Relaxed crystal structures

Ge2Te3 (Cc), relaxed in r2SCAN+rVV10:
{"group": "Cc", "cell": {"a": 6.414, "b": 16.289, "c": 6.228, "beta": 96.18}, "sites": [["Ge", "4a", 0, 0.075, 0], ["Ge", "4a", 0.3015, 0.2487, 0.17], ["Te", "4a", 0.3745, 0.425, 0.0814], ["Te", "4a", 0.3986, 0.0919, 0.1103], ["Te", "4a", 0.3675, 0.2753, 0.615]]}
